Relaxed surfaces of Sc6Os6Ge3SiB2 (P-6)

Miller indices refer to the conventional cell with roughly a = 6.8 Å, c = 6.5 Å. A slab's termination, or an adsorbate's site, needn't be the most stable one. Unless it was free, the lattice is the bulk crystal's, which may come from another functional.

A (10-10) slab (4 B, 6 Ge, 12 Os, 12 Sc and 2 Si atoms), relaxed in r2SCAN with the first 12 atoms held:
36
Lattice="6.5447 0 0 0 6.8341 0 0 0 25.3375" pbc="T T F"
Os 0 4.231 11.116
Os 3.272 4.211 11.143
Ge 0 0 11.68
Ge 3.272 0 11.68
Sc 1.639 2.116 11.969
Sc 4.906 2.116 11.969
Sc 1.639 5.526 13.369
Sc 4.906 5.526 13.369
Ge 0 3.417 13.653
Si 3.272 3.417 13.653
Os 0 0.813 14.217
Os 3.272 0.846 14.22
Ge 0 6.678 7.44
Sc 1.632 2.222 7.529
Sc 4.913 2.222 7.529
Si 3.272 6.723 7.598
Os 0 4.307 8.368
Os 3.272 4.336 8.378
Os 0 1.787 9.691
Os 3.272 1.779 9.67
B 1.64 3.446 9.712
B 4.905 3.446 9.712
Sc 1.626 6.087 9.689
Sc 4.918 6.087 9.689
B 1.637 0.03 15.616
B 4.908 0.03 15.616
Sc 1.64 2.682 15.649
Sc 4.904 2.682 15.649
Os 0 5.205 15.638
Os 3.272 5.191 15.605
Os 0 0.89 16.962
Os 3.272 0.881 16.963
Sc 1.636 5.642 17.789
Sc 4.908 5.642 17.789
Ge 0 3.273 17.879
Ge 3.272 3.268 17.883

A (0001) slab (4 B, 6 Ge, 12 Os, 12 Sc and 2 Si atoms), relaxed in r2SCAN with the first 18 atoms held:
36
Lattice="6.8341 0 0 -3.4171 5.9185 0 0 0 26.3533" pbc="T T F"
B 0 0 10.722
Sc 4.225 0.005 10.72
Sc 1.308 2.257 10.72
Sc 4.718 3.657 10.72
Os -0.813 1.409 12.359
Ge 3.417 1.973 12.359
Ge 0 3.946 12.359
Os 2.603 4.51 12.359
Os -1.79 5.918 12.359
B 0 0 13.995
Sc 4.225 0.005 13.997
Sc 1.308 2.257 13.997
Sc 4.718 3.657 13.997
Os 1.64 0.03 15.631
Os 5.988 1.405 15.631
Si 3.417 1.973 15.631
Ge 0 3.946 15.631
Os 2.623 4.483 15.631
Sc 4.41 0.036 7.382
Sc 1.243 2.081 7.382
Sc 4.598 3.802 7.382
B 0 0 7.802
Ge 0 3.946 8.845
Si 3.417 1.973 8.908
Os 1.654 0.026 9.115
Os 5.985 1.419 9.115
Os 2.613 4.473 9.115
B 0 0 17.16
Sc 4.152 0.009 17.336
Sc 1.348 2.318 17.336
Sc 4.75 3.592 17.336
Os -0.818 1.419 18.671
Os 2.597 4.5 18.671
Os -1.779 5.918 18.671
Ge 3.417 1.973 19.193
Ge 0 3.946 19.181

A (10-12) slab (8 B, 12 Ge, 24 Os, 24 Sc and 4 Si atoms), relaxed in r2SCAN with the first 28 atoms held:
72
Lattice="6.8341 0 0 0 13.5259 0 0 0 26.0346" pbc="T T F"
Os 6.04 3.494 11.023
Os 2.603 10.281 11.01
Ge 3.417 3.024 11.283
Ge 0 9.787 11.283
B 0 5.542 11.76
Sc 4.225 5.545 11.756
Sc 0.808 12.31 11.76
B 3.417 12.305 11.76
Si 0 1.297 12.238
Ge 3.417 8.06 12.238
Os 2.571 0.801 12.512
Os 6.021 7.567 12.51
Sc 1.301 3.561 12.852
Sc 4.718 10.327 12.857
Os 1.627 6.333 13.193
Os 5.057 13.123 13.178
Sc 4.726 2.336 13.53
Sc 1.308 9.102 13.534
Os 6.02 5.101 13.874
Os 2.623 11.84 13.887
Ge 3.417 4.607 14.147
Ge 0 11.37 14.147
Sc 0.808 0.365 14.62
B 3.417 0.362 14.624
B 0 7.125 14.624
Sc 4.225 7.131 14.624
Ge 0 2.881 15.101
Si 3.417 9.643 15.101
Sc 1.185 5.672 7.788
Os 4.854 9.767 7.846
Sc 4.57 12.411 7.784
Os 1.455 3.029 7.851
Ge 3.465 1.418 8.039
Ge 0.037 8.166 8.046
Os 6.046 2.004 8.369
Os 2.637 8.67 8.386
Sc 4.19 3.93 8.815
Sc 0.788 10.676 8.82
Ge 0.05 13.225 9.023
B 6.752 4.017 9.058
Si 3.468 6.474 9.102
B 3.349 10.75 9.059
Os 5.985 5.997 9.672
Os 2.612 12.756 9.665
Sc 1.405 1.845 10.04
Sc 4.827 8.618 10.047
Os 1.664 4.747 10.297
Os 5.072 11.489 10.314
Sc 4.747 0.738 10.577
Sc 1.32 7.499 10.58
Os 2.57 2.436 15.284
Os 5.955 9.191 15.28
Sc 1.359 5.176 15.748
Sc 4.757 11.919 15.779
Os 5.031 1.188 16.021
Os 1.644 7.979 15.982
Sc 4.845 3.955 16.543
Sc 1.448 10.729 16.53
Os 6.07 6.713 16.725
Os 2.614 13.506 16.717
B 3.302 2.049 17.226
B 6.751 8.795 17.201
Ge 0.066 13.043 17.325
Ge 3.526 6.282 17.353
Sc 0.832 2.062 17.548
Sc 4.259 8.844 17.537
Os 2.514 4.012 17.888
Os 6.02 10.708 17.884
Si 0.195 4.762 18.128
Ge 3.556 11.458 18.235
Sc 4.571 0.421 18.476
Sc 1.218 7.221 18.463

A (11-22) slab (10 B, 15 Ge, 30 Os, 30 Sc and 5 Si atoms), relaxed in r2SCAN with the first 26 atoms held:
90
Lattice="9.4625 0 0 0 11.8371 0 0 0 25.592" pbc="T T F"
Ge 9.258 1.973 11.052
Ge 4.527 3.946 11.052
Ge 4.527 7.891 11.052
Si 9.258 9.864 11.052
Os 3.352 0.001 12.177
B 5.658 0 12.233
B 0.927 5.919 12.233
Os 8.073 5.888 12.186
Sc 5.077 5.914 12.794
Os 7.401 10.432 12.83
Sc 0.342 11.833 12.79
Os 7.363 1.436 12.866
Os 2.646 4.509 12.853
Os 2.647 7.327 12.852
Sc 4.721 2.262 13.135
Sc 9.443 3.661 13.137
Sc 9.448 8.18 13.131
Sc 4.715 9.58 13.14
Ge 2.059 1.973 13.415
Si 6.79 3.946 13.415
Ge 6.79 7.891 13.415
Ge 2.059 9.864 13.415
Os 0.884 5.919 14.54
Os 5.605 11.807 14.55
B 7.922 0 14.597
B 3.19 5.919 14.597
Os 8.596 11.834 7.738
B 1.211 0.004 7.782
Os 3.78 5.86 7.774
B 5.896 5.873 7.786
Sc 5.054 0.002 8.046
Sc 0.342 5.915 8.049
Ge 6.982 1.945 8.215
Ge 2.243 7.888 8.205
Ge 6.962 9.875 8.222
Os 2.764 1.444 8.343
Os 7.509 4.509 8.321
Os 7.498 7.303 8.317
Os 2.784 10.442 8.326
Sc 0.164 2.32 8.387
Sc 4.899 3.575 8.393
Si 2.264 3.958 8.371
Sc 4.902 8.192 8.388
Sc 0.145 9.513 8.407
B 3.366 -0.001 9.959
Os 5.773 5.912 9.968
B 8.1 5.912 9.954
Os 1.026 11.8 9.982
Sc 2.782 5.932 10.33
Sc 7.522 11.829 10.312
Os 5.098 1.414 10.445
Os 0.389 4.509 10.423
Os 5.093 10.415 10.438
Os 0.344 7.375 10.456
Sc 7.164 8.264 10.742
Sc 2.429 2.331 10.765
Sc 7.158 3.573 10.752
Sc 2.421 9.495 10.751
Sc 7.45 5.913 15.048
Sc 2.724 11.836 15.05
Os 0.199 1.431 15.213
Os 4.956 4.494 15.187
Os 4.913 7.375 15.227
Os 0.199 10.416 15.22
Sc 7.019 2.265 15.477
Sc 2.292 3.654 15.455
Sc 2.285 8.18 15.486
Sc 7.014 9.585 15.481
Ge 4.376 1.986 15.902
Ge 9.101 3.932 15.892
Ge 9.101 7.907 15.914
Si 4.361 9.846 15.888
B 0.663 0.017 16.841
B 5.355 5.918 16.833
Os 7.878 0.007 16.889
Os 3.125 5.881 16.884
Os 2.439 10.539 17.327
Os 2.383 1.338 17.375
Os 7.11 4.639 17.374
Os 7.107 7.198 17.374
Sc 0.346 5.9 17.68
Sc 5.078 11.815 17.661
Sc 4.612 8.043 17.949
Sc 9.356 2.131 17.957
Sc 4.636 3.804 17.963
Sc 9.371 9.75 17.953
Si 2.005 3.782 18.089
Ge 6.705 2.112 18.186
Ge 1.961 8.032 18.191
Ge 6.714 9.701 18.189
